Relaxed point defects in La3Ni4P4O2 (I4/mmm)

Each is one defect in a periodic cell, named by the atoms that it adds and removes. Nearby atoms may have rearranged, and its site needn't be the most stable one. Unless it was free, the lattice is the bulk crystal's, which may come from another functional.

One interstitial He atom (HeLa15Ni20O10P20), relaxed in r2SCAN with the lattice free:
66
Lattice="7.9303 3.9651 0 11.8954 -3.9651 0 -29.7385 9.9128 -13.5998" pbc="T T T"
La -17.843 5.948 -13.595
P -23.791 7.93 -12.055
P -19.837 7.945 -12.121
P -15.845 7.942 -12.121
P -11.911 7.919 -12.121
P -19.814 11.88 -12.121
Ni -15.772 5.947 -11.071
Ni -9.913 7.841 -11.071
Ni -17.843 8.019 -11.071
Ni -11.984 9.913 -11.071
Ni -11.881 5.971 -10.992
Ni -21.785 7.916 -10.992
Ni -13.878 7.93 -10.996
Ni -5.971 7.945 -10.992
Ni -19.826 9.913 -10.996
Ni -15.875 9.89 -10.992
P -17.843 5.948 -10.281
P -9.909 5.925 -9.931
P -13.855 5.952 -9.931
P -5.952 5.97 -9.931
P -13.901 9.909 -9.931
La -11.895 3.965 -8.064
La -7.947 3.978 -8.043
La -3.952 3.982 -8.043
La -11.908 7.913 -8.043
La -7.913 7.917 -8.043
He -5.948 1.983 -7.867
O -3.95 1.982 -6.767
O 1.982 3.95 -6.767
O -9.914 3.972 -6.786
O -5.947 3.98 -6.767
O -1.983 3.965 -6.784
O -11.902 5.947 -6.786
O -7.93 5.948 -6.784
O -3.958 5.949 -6.786
O -0.015 5.949 -6.767
O -5.947 7.924 -6.786
La -5.948 1.983 -5.463
La -1.984 1.978 -5.5
La 1.978 1.984 -5.5
La -5.943 5.946 -5.5
La -1.981 5.952 -5.5
P 0 0 -3.63
P 3.965 -0.001 -3.641
P -3.966 3.965 -3.641
P 0.001 3.965 -3.641
P 3.965 3.966 -3.641
Ni 1.985 -0.005 -2.584
Ni 5.946 0.01 -2.591
Ni 9.913 0 -2.59
Ni -3.955 1.984 -2.591
Ni 0.005 1.985 -2.584
Ni 3.965 1.983 -2.59
Ni 7.926 1.98 -2.584
Ni 11.886 1.981 -2.591
Ni 1.984 3.955 -2.591
Ni 5.945 3.97 -2.584
P 5.948 -1.983 -1.513
P 9.915 -1.979 -1.5
P 1.986 1.98 -1.5
P 5.944 1.985 -1.5
P 9.91 1.979 -1.5
La 3.977 -0.007 -0.012
La 7.923 -0.011 -0.012
La 11.902 0.011 -0.012
La 15.849 0.007 -0.012

One interstitial H atom (HLa15Ni20O10P20), relaxed in r2SCAN with the lattice free:
66
Lattice="7.9682 3.9821 0.0015 -3.9806 -11.9534 0.0028 -9.9563 -29.8789 -13.3561" pbc="T T T"
La -9.952 -37.857 -13.351
La -6.003 -29.854 -13.343
P -3.983 -31.863 -12.034
P -7.992 -35.859 -11.931
P -7.959 -31.849 -11.9
P -3.994 -27.896 -11.912
P -7.986 -27.85 -11.921
Ni -7.982 -33.864 -10.856
Ni -5.93 -31.875 -10.874
Ni -3.991 -29.911 -10.874
Ni -7.97 -25.835 -10.872
Ni -6.023 -23.874 -10.878
Ni -2.025 -23.918 -10.855
Ni -9.957 -31.841 -10.842
Ni -7.992 -29.833 -10.84
Ni -5.999 -27.88 -10.842
Ni -3.965 -25.904 -10.85
P -5.983 -29.88 -9.832
P -5.978 -25.872 -9.833
P -1.998 -25.885 -9.789
P -5.992 -21.893 -9.823
P -1.999 -21.908 -9.838
La -7.968 -27.872 -7.96
La -4.008 -23.881 -7.97
La -3.992 -19.909 -7.955
La -0.015 -15.932 -7.961
La -0.008 -19.908 -7.943
O -7.974 -25.887 -6.687
O -5.986 -23.889 -6.683
O -3.995 -21.9 -6.69
O -5.989 -19.906 -6.693
O -2 -19.911 -6.688
O -3.994 -17.911 -6.693
O -0.011 -17.916 -6.683
O -2.002 -15.926 -6.688
O -0.023 -13.927 -6.714
O 1.974 -11.929 -6.716
La 1.957 -13.909 -5.478
La -5.983 -21.898 -5.423
La -2.003 -17.915 -5.424
La -2.002 -13.934 -5.425
La 1.982 -9.953 -5.431
P -3.976 -11.942 -3.577
P 0.109 -8.075 -3.555
P -4.009 -15.926 -3.538
P 0.008 -15.924 -3.532
P 0.001 -11.973 -3.538
H -1.105 -6.84 -3.369
Ni -3.987 -13.918 -2.528
Ni 0.039 -13.945 -2.467
Ni 1.975 -11.976 -2.468
Ni -2.002 -11.919 -2.521
Ni -0.05 -10.015 -2.475
Ni -1.97 -7.895 -2.483
Ni 2.056 -7.938 -2.477
Ni -0.056 -5.969 -2.48
Ni 3.941 -5.987 -2.525
Ni 1.979 -3.97 -2.531
P 1.984 -1.975 -1.463
P 1.982 -9.952 -1.439
P -2.041 -9.945 -1.416
P 1.979 -5.942 -1.41
P 5.945 -1.954 -1.228
La 3.98 -7.963 0.003
La 0.009 -3.957 -0.012
La 3.96 -3.987 -0.007

One interstitial Co atom (CoLa15Ni20O10P20), relaxed in r2SCAN with the lattice free:
66
Lattice="-3.9718 7.9054 0.034 11.9226 -3.9491 -0.0975 -29.702 9.8688 -13.5132" pbc="T T T"
La -25.658 9.903 -13.54
La -25.609 13.815 -13.52
P -23.736 7.907 -12.061
P -19.692 11.81 -12.052
P -27.674 11.857 -12.029
Co -22.525 13.808 -11.986
P -19.812 7.771 -11.854
P -23.779 11.943 -11.812
Ni -15.918 5.918 -11.076
Ni -15.936 9.858 -11.055
Ni -17.697 7.962 -10.964
Ni -17.738 11.85 -10.998
Ni -21.834 7.882 -10.866
Ni -19.825 9.843 -10.949
Ni -23.737 9.874 -10.904
Ni -21.665 11.732 -10.938
Ni -25.808 11.87 -10.824
Ni -24.177 13.82 -10.472
P -13.878 5.898 -9.992
P -17.85 9.901 -9.904
P -21.778 9.843 -9.814
P -14.154 9.879 -9.766
P -21.843 13.807 -9.849
La -7.922 3.954 -8.06
La -15.881 7.891 -8.005
La -11.893 7.881 -8.031
La -19.835 11.835 -7.99
La -15.883 11.846 -7.996
O -3.942 1.959 -6.849
O -9.899 3.942 -6.786
O -5.929 3.94 -6.824
O -11.891 5.912 -6.754
O -7.909 5.927 -6.79
O -13.875 7.885 -6.761
O -9.895 7.89 -6.802
O -11.886 9.866 -6.769
O -15.872 9.865 -6.712
O -17.854 11.844 -6.724
La -1.949 1.961 -5.577
La -9.887 5.918 -5.511
La -5.917 5.918 -5.531
La -13.864 9.868 -5.485
La -9.889 9.865 -5.519
P -7.863 3.949 -3.675
P -3.949 3.899 -3.692
P 0.056 3.98 -3.724
P -7.905 7.898 -3.656
P -3.922 7.889 -3.697
Ni 2.081 -0.015 -2.733
Ni 0.075 2.004 -2.719
Ni 4.069 1.973 -2.703
Ni -1.957 3.905 -2.694
Ni 2.055 3.981 -2.68
Ni -3.882 5.864 -2.676
Ni 0.123 5.946 -2.654
Ni -3.911 1.951 -2.6
Ni -5.908 3.908 -2.598
Ni -5.925 7.888 -2.633
P 6.049 -1.993 -1.561
P 6.056 1.948 -1.645
P -1.904 1.97 -1.577
P 2.091 1.999 -1.647
P -1.873 5.869 -1.626
La 0.227 -0.022 -0.362
La 8.012 -0.032 -0.076
La 0.029 3.928 -0.051

One interstitial Cl atom (ClLa15Ni20O10P20), relaxed in r2SCAN with the lattice free:
66
Lattice="7.9487 3.9743 0 11.923 -3.9743 0 -29.8075 9.9359 -13.7663" pbc="T T T"
P -15.926 7.949 -12.279
P -19.885 7.977 -12.279
P -19.857 11.936 -12.279
P -15.898 11.908 -12.279
P -11.93 7.955 -11.351
Ni -17.908 7.951 -11.171
Ni -5.952 7.959 -11.171
Ni -15.901 9.926 -11.171
Ni -19.883 9.959 -11.171
Ni -15.905 5.968 -11.148
Ni -21.866 7.955 -11.148
Ni -11.912 5.782 -10.984
Ni -14.104 7.937 -10.984
Ni -9.757 7.973 -10.984
Ni -11.949 10.128 -10.984
P -5.969 5.968 -10.119
P -13.955 5.908 -10.029
P -9.884 5.931 -10.029
P -17.854 6.028 -10.029
P -13.977 9.98 -10.029
La -11.93 3.98 -8.158
La -7.956 3.982 -8.158
La -3.982 3.98 -8.158
La -7.955 7.955 -8.158
La -11.93 7.955 -8.132
O -3.982 1.994 -6.887
O -9.943 3.981 -6.887
O -5.971 3.981 -6.897
O -1.994 3.983 -6.876
O 1.979 3.979 -6.876
O -11.933 5.968 -6.876
O -7.955 5.97 -6.897
O -3.982 5.966 -6.897
O -0.005 5.967 -6.876
O -5.967 7.955 -6.897
La -5.968 1.993 -5.615
La -1.995 1.994 -5.615
La 1.979 1.993 -5.615
La -5.969 5.968 -5.641
La -1.994 5.968 -5.615
P 3.93 -0.053 -3.744
P 0.03 0.066 -3.744
P -3.922 3.943 -3.744
P -0.007 3.981 -3.654
P 3.907 4.018 -3.744
Ni 5.972 -0.18 -2.789
Ni 3.781 1.975 -2.789
Ni 8.127 2.012 -2.789
Ni 5.936 4.167 -2.789
Ni 1.98 0.006 -2.625
Ni 9.924 0.023 -2.602
Ni -3.982 1.994 -2.625
Ni -0.024 1.989 -2.602
Ni 11.932 1.998 -2.602
Ni 1.984 3.964 -2.602
P 5.954 1.994 -2.422
P 9.922 -1.959 -1.494
P 1.958 1.987 -1.494
P 9.95 2 -1.494
P 13.909 1.972 -1.494
La 11.949 -3.926 -0.003
La 3.934 -0.035 -0.003
La 7.983 -0.027 -0.003
La 11.916 0.006 -0.003
La 15.849 0.04 -0.003
Cl 5.954 1.994 -0.003

One interstitial N atom (La15NNi20O10P20), relaxed in r2SCAN with the lattice free:
66
Lattice="7.9017 3.9508 0.002 11.8528 -3.9512 0.003 29.6351 -9.8778 -13.7409" pbc="T T T"
La 33.562 -9.903 -13.737
La 37.514 -9.856 -13.736
La 41.441 -9.879 -13.736
La 45.416 -9.88 -13.692
P 39.488 -11.867 -12.23
P 31.587 -7.891 -12.232
P 35.525 -7.903 -12.23
P 39.489 -7.904 -12.229
P 43.452 -7.904 -12.229
Ni 31.59 -9.864 -11.141
Ni 35.537 -9.88 -11.144
Ni 39.484 -9.895 -11.139
Ni 25.667 -7.9 -11.131
Ni 29.611 -7.904 -11.145
Ni 33.555 -7.907 -11.13
Ni 37.497 -7.899 -11.139
Ni 41.48 -7.908 -11.138
Ni 31.583 -5.922 -11.13
Ni 35.541 -5.934 -11.129
P 33.564 -9.88 -10.096
P 25.657 -5.928 -10.098
P 29.61 -5.931 -10.097
P 33.562 -5.928 -10.074
P 37.513 -5.926 -10.094
La 23.725 -7.892 -8.175
La 27.647 -7.945 -8.174
La 31.574 -7.862 -8.173
La 23.642 -3.965 -8.176
La 27.635 -3.953 -8.219
O 27.637 -5.962 -7.021
O 19.73 -5.894 -7.023
O 25.624 -3.956 -7.022
O 29.644 -3.95 -7.02
O 25.679 -7.899 -6.866
O 23.683 -5.928 -6.871
O 31.58 -5.908 -6.864
O 17.757 -3.952 -6.872
O 21.687 -3.957 -6.866
O 23.688 -1.998 -6.867
La 21.657 -5.987 -5.644
La 25.709 -5.87 -5.644
La 21.708 -1.977 -5.602
La 25.717 -2.028 -5.644
La 17.698 -1.926 -5.646
N 27.632 -3.953 -4.979
P 19.723 -3.975 -3.694
P 23.705 -3.962 -3.693
P 15.791 -3.931 -3.695
P 19.71 0.007 -3.694
P 15.78 -0.001 -3.404
Ni 13.801 -3.939 -2.658
Ni 19.719 -1.982 -2.656
Ni 23.697 -1.973 -2.655
Ni 9.86 -0.015 -2.658
Ni 17.757 -3.952 -2.648
Ni 11.831 -1.977 -2.649
Ni 15.776 -2.018 -2.479
Ni 7.886 -1.936 -2.48
Ni 13.764 0.006 -2.479
Ni 17.796 -0.01 -2.479
P 9.855 1.974 -1.598
P 13.765 -2.006 -1.469
P 17.787 -2.019 -1.467
P 5.873 -1.935 -1.47
P 9.896 -1.948 -1.471
La 7.902 3.949 0.003

One interstitial C atom (CLa15Ni20O10P20), relaxed in r2SCAN with the lattice free:
66
Lattice="7.9264 3.9632 0 11.8897 -3.9632 0 -29.7242 9.9081 -13.6" pbc="T T T"
La -25.712 9.941 -13.586
La -17.833 9.907 -13.586
La -13.835 9.859 -13.586
La -9.954 9.872 -13.586
La -21.831 9.955 -13.586
C -23.778 11.888 -13.586
P -23.776 7.925 -12.098
P -19.816 7.925 -12.098
P -15.851 7.923 -12.098
P -19.815 11.89 -12.098
P -11.888 7.925 -11.874
Ni -15.851 5.944 -11.021
Ni -21.796 7.925 -11.021
Ni -17.832 7.911 -11.017
Ni -5.944 7.94 -11.017
Ni -19.829 9.906 -11.017
Ni -15.837 9.908 -11.017
Ni -11.893 5.888 -10.936
Ni -13.926 7.93 -10.936
Ni -9.851 7.92 -10.936
Ni -11.883 9.963 -10.936
P -5.943 5.944 -9.989
P -13.888 5.931 -9.917
P -9.894 5.925 -9.917
P -17.815 5.956 -9.917
P -13.882 9.925 -9.917
La -11.886 3.963 -8.061
La -7.927 3.961 -8.061
La -3.961 3.96 -8.061
La -7.925 7.928 -8.061
La -11.888 7.925 -8.039
O -3.962 1.98 -6.786
O -9.906 3.962 -6.786
O -5.944 3.962 -6.792
O -1.98 3.963 -6.78
O 1.983 3.961 -6.78
O -11.889 5.943 -6.78
O -7.925 5.945 -6.792
O -3.961 5.942 -6.792
O 0.003 5.944 -6.78
O -5.942 7.925 -6.792
La -5.941 1.981 -5.51
La -1.982 1.98 -5.51
La 1.984 1.978 -5.51
La -5.943 5.944 -5.533
La -1.981 5.946 -5.51
P 0.02 0.012 -3.654
P 3.947 -0.014 -3.654
P -3.949 3.944 -3.654
P 3.952 3.98 -3.654
P 0.002 3.962 -3.583
Ni 5.941 -0.057 -2.636
Ni 1.983 -0.001 -2.55
Ni 9.895 -0.002 -2.555
Ni -3.962 1.98 -2.55
Ni 0.003 1.966 -2.555
Ni 3.909 1.985 -2.636
Ni 7.984 1.975 -2.636
Ni 11.89 1.995 -2.555
Ni 1.998 3.963 -2.555
Ni 5.951 4.018 -2.636
P 5.946 1.98 -1.698
P 5.948 -1.983 -1.474
P 9.908 -1.983 -1.474
P 1.983 1.979 -1.474
P 9.91 1.982 -1.474

One interstitial B atom (BLa15Ni20O10P20), relaxed in r2SCAN with the lattice free:
66
Lattice="-3.9654 7.9038 0.0001 3.9815 11.8639 0 -9.9539 -29.6596 -13.6744" pbc="T T T"
La -9.932 -25.732 -13.644
La -9.968 -17.786 -13.644
P -8.093 -19.772 -12.438
P -7.826 -11.882 -12.438
P -7.994 -23.732 -12.084
P -11.907 -19.786 -12.084
P -7.96 -15.827 -12.085
Ni -9.942 -11.875 -11.812
Ni -7.951 -21.682 -11.104
Ni -9.9 -19.754 -11.053
Ni -7.898 -17.901 -11.078
Ni -5.95 -15.897 -11.071
Ni -9.969 -15.757 -11.071
Ni -8.021 -13.753 -11.078
Ni -6.019 -11.9 -11.053
Ni -7.968 -9.972 -11.104
Ni -7.952 -5.943 -11.011
P -5.969 -9.895 -10.061
P -6.026 -13.892 -10.044
B -9.942 -11.875 -9.963
P -5.912 -5.898 -10.044
P -9.969 -13.748 -9.901
P -9.916 -10.002 -9.901
La -3.987 -11.86 -8.091
La -7.951 -7.93 -8.091
La -3.978 -3.963 -8.093
La -7.914 -11.877 -7.985
La -4.024 -7.913 -7.985
O -5.939 -11.876 -6.766
O -3.995 -9.9 -6.78
O -5.999 -7.914 -6.766
O -7.951 -5.943 -6.84
O -3.993 -5.918 -6.778
O -5.971 -3.959 -6.833
O -1.985 -3.967 -6.833
O -3.963 -2.008 -6.778
O -3.961 1.974 -6.78
O -5.961 -0.011 -6.736
La -5.988 -5.92 -5.521
La -1.993 -5.927 -5.506
La -5.963 -2 -5.506
La -1.968 -2.006 -5.521
La -1.987 1.969 -5.477
P -3.989 -0.029 -3.681
P 0.015 3.966 -3.681
P -3.978 -3.963 -3.623
P -0.016 -0.002 -3.634
P -3.959 3.939 -3.634
Ni -1.984 -3.916 -2.601
Ni -2.031 -0.037 -2.614
Ni -4.002 1.919 -2.627
Ni 0.027 2.018 -2.627
Ni -1.944 3.975 -2.614
Ni -3.97 5.921 -2.566
Ni -0.054 5.917 -2.587
Ni -1.99 7.854 -2.601
Ni 0.061 9.885 -2.587
Ni -1.979 11.853 -2.604
P -1.987 1.969 -1.597
P 1.959 5.939 -1.554
P -1.952 9.862 -1.554
P -2.001 5.906 -1.463
P 2.008 9.896 -1.463
La -0.017 0.083 -0.088
La 0.025 15.718 -0.088
La 0.004 7.901 -0.004

One interstitial Be atom (BeLa15Ni20O10P20), relaxed in r2SCAN with the lattice free:
66
Lattice="7.9031 3.9967 0.0283 -3.9547 -11.9839 -0.0814 9.8842 29.8721 -13.4861" pbc="T T T"
La 9.916 21.854 -13.528
P 7.911 19.946 -12.062
P 11.852 23.934 -12.081
P 7.863 15.994 -11.962
P 15.798 27.861 -11.968
P 11.87 20.002 -11.91
Ni 5.91 15.05 -11.576
Ni 13.802 24.032 -10.998
Ni 9.88 15.986 -10.939
Be 5.942 16.868 -10.865
Ni 11.783 17.847 -10.946
Ni 7.884 18.015 -10.904
Ni 9.847 19.875 -10.896
Ni 7.95 21.895 -10.938
Ni 11.942 22.054 -10.876
Ni 9.909 23.833 -10.946
Ni 11.887 25.843 -10.89
P 9.91 13.984 -9.95
P 9.911 21.883 -9.891
P 5.913 13.764 -9.842
P 9.867 17.925 -9.847
P 13.848 22.328 -9.534
La 3.961 8.019 -8.021
La 7.907 12.007 -7.994
La 7.913 15.991 -8.001
La 11.856 15.974 -7.996
La 11.857 19.981 -7.976
O 1.976 3.996 -6.83
O 3.962 5.989 -6.794
O 5.946 7.991 -6.763
O 3.96 9.994 -6.754
O 7.901 9.982 -6.77
O 5.925 11.982 -6.731
O 9.884 12.01 -6.683
O 7.906 14 -6.743
O 9.879 15.978 -6.727
O 11.858 17.975 -6.735
La 1.972 1.997 -5.558
La 5.935 5.982 -5.529
La 5.938 9.982 -5.483
La 9.882 9.979 -5.501
La 9.878 13.987 -5.447
P 3.924 -0.006 -3.701
P 3.939 3.945 -3.675
P 7.904 4.008 -3.652
P 3.959 7.957 -3.606
P 7.945 7.991 -3.648
Ni 2.034 -4.027 -2.703
Ni -0.014 -2.002 -2.685
Ni 3.943 -2.003 -2.666
Ni 5.884 -0.009 -2.671
Ni 1.971 -0.016 -2.637
Ni 3.944 1.964 -2.613
Ni 1.992 3.966 -2.577
Ni 5.911 3.962 -2.623
Ni 3.965 5.908 -2.636
Ni 7.917 6.005 -2.606
P 1.989 -6.024 -1.631
P 1.967 -2.033 -1.604
P 5.921 -2.011 -1.595
P 5.926 1.961 -1.562
P 1.972 1.969 -1.512
La -0.003 -4.126 -0.284
La 0.002 -0.04 -0.104
La 3.942 -3.965 -0.05
La 3.93 0.004 -0.001

One interstitial Fe atom (FeLa15Ni20O10P20, net moment 0.6 μB), relaxed in r2SCAN with the lattice free:
66
Lattice="-3.9686 7.9063 0.0349 11.9113 -3.9505 -0.097 -29.6752 9.8695 -13.5324" pbc="T T T"
La -25.639 9.907 -13.555
La -25.579 13.813 -13.542
P -23.724 7.918 -12.07
P -19.692 11.798 -12.081
P -27.648 11.857 -12.021
Fe -22.428 13.827 -11.998
P -19.778 7.769 -11.874
P -23.73 11.961 -11.839
Ni -15.944 5.9 -11.112
Ni -15.903 9.874 -11.061
Ni -17.654 7.996 -10.953
Ni -19.795 9.839 -10.955
Ni -17.749 11.86 -11.017
Ni -21.819 7.863 -10.891
Ni -23.72 9.89 -10.922
Ni -21.626 11.711 -10.938
Ni -25.761 11.876 -10.843
Ni -24.129 13.827 -10.496
P -13.875 5.906 -10.006
P -17.825 9.924 -9.902
P -21.76 9.821 -9.831
P -14.12 9.868 -9.772
P -21.846 13.816 -9.849
La -7.919 3.952 -8.067
La -15.867 7.895 -8.015
La -11.888 7.88 -8.039
La -19.818 11.834 -8.001
La -15.87 11.846 -8.008
O -3.942 1.958 -6.862
O -9.893 3.941 -6.791
O -5.926 3.939 -6.831
O -11.884 5.911 -6.763
O -7.904 5.926 -6.798
O -13.866 7.885 -6.765
O -9.889 7.888 -6.812
O -11.878 9.865 -6.774
O -15.859 9.865 -6.72
O -17.84 11.845 -6.731
La -1.952 1.959 -5.586
La -9.882 5.918 -5.518
La -5.915 5.917 -5.539
La -13.855 9.868 -5.491
La -9.882 9.864 -5.527
P -7.856 3.947 -3.676
P -3.947 3.895 -3.696
P 0.057 3.976 -3.727
P -7.905 7.899 -3.667
P -3.924 7.886 -3.706
Ni 2.072 -0.02 -2.739
Ni 0.067 1.998 -2.726
Ni 4.054 1.977 -2.71
Ni -1.952 3.919 -2.701
Ni 2.055 3.976 -2.68
Ni -3.879 5.862 -2.682
Ni 0.116 5.939 -2.655
Ni -3.919 1.948 -2.606
Ni -5.904 3.899 -2.598
Ni -5.926 7.893 -2.649
P 6.039 1.943 -1.661
P 6.036 -1.999 -1.556
P -1.91 1.979 -1.593
P 2.083 1.995 -1.648
P -1.869 5.871 -1.627
La 0.199 -0.029 -0.383
La 8.002 -0.031 -0.07
La 0.03 3.915 -0.041

One interstitial F atom (FLa15Ni20O10P20), relaxed in r2SCAN with the lattice free:
66
Lattice="7.9594 3.9871 -0.001 11.9381 -3.985 -0.0009 -29.8454 9.9623 -13.6472" pbc="T T T"
La -17.967 9.924 -13.642
La -25.8 9.99 -13.638
La -21.886 9.957 -13.62
F -11.936 9.949 -13.248
P -15.966 11.868 -12.187
P -19.854 12.024 -12.191
P -15.917 7.96 -12.119
P -11.91 7.678 -11.831
P -19.924 8.244 -11.829
Ni -15.878 9.94 -11.051
Ni -15.949 5.976 -11.049
Ni -21.96 7.892 -11.035
Ni -17.914 7.899 -11.013
Ni -13.917 8.038 -11.017
Ni -9.874 8.026 -11.036
Ni -5.975 7.972 -11.028
Ni -11.958 5.685 -10.904
Ni -7.923 6.249 -10.907
Ni -11.948 9.987 -10.919
P -13.96 6 -9.989
P -9.942 5.969 -10.01
P -5.926 5.953 -9.987
P -13.937 9.957 -9.929
P -9.944 9.956 -9.943
La -7.955 3.987 -8.105
La -3.978 3.98 -8.108
La -11.939 7.956 -8.106
La -7.956 7.977 -8.08
La -3.978 7.952 -8.079
O -3.977 1.996 -6.826
O -9.944 3.982 -6.833
O -5.97 3.981 -6.838
O -1.985 3.977 -6.838
O 1.989 3.977 -6.837
O -11.936 5.968 -6.835
O -7.957 5.976 -6.836
O -3.978 5.963 -6.823
O 0.002 5.972 -6.847
O -5.967 7.966 -6.825
La -1.985 1.996 -5.566
La 1.991 1.987 -5.569
La -5.971 5.963 -5.565
La -1.98 5.971 -5.58
La 1.985 5.974 -5.581
P 3.979 -0.007 -3.715
P -3.977 3.98 -3.674
P 0.005 3.982 -3.713
P 3.973 3.982 -3.709
P 7.971 3.98 -3.706
Ni 5.957 -0.099 -2.682
Ni 1.996 -0.03 -2.674
Ni 9.965 0.087 -2.681
Ni -0.037 1.984 -2.682
Ni 4.016 1.992 -2.683
Ni 1.991 4.002 -2.676
Ni 5.971 3.981 -2.698
Ni -4.029 1.967 -2.649
Ni 8.011 2.006 -2.648
Ni 11.938 1.99 -2.642
P 9.919 -1.905 -1.687
P 6 1.892 -1.69
P 1.99 1.987 -1.631
P 9.98 1.999 -1.534
P 13.9 1.976 -1.537
La 0.188 0.024 -0.087
La 15.733 -0.032 -0.091
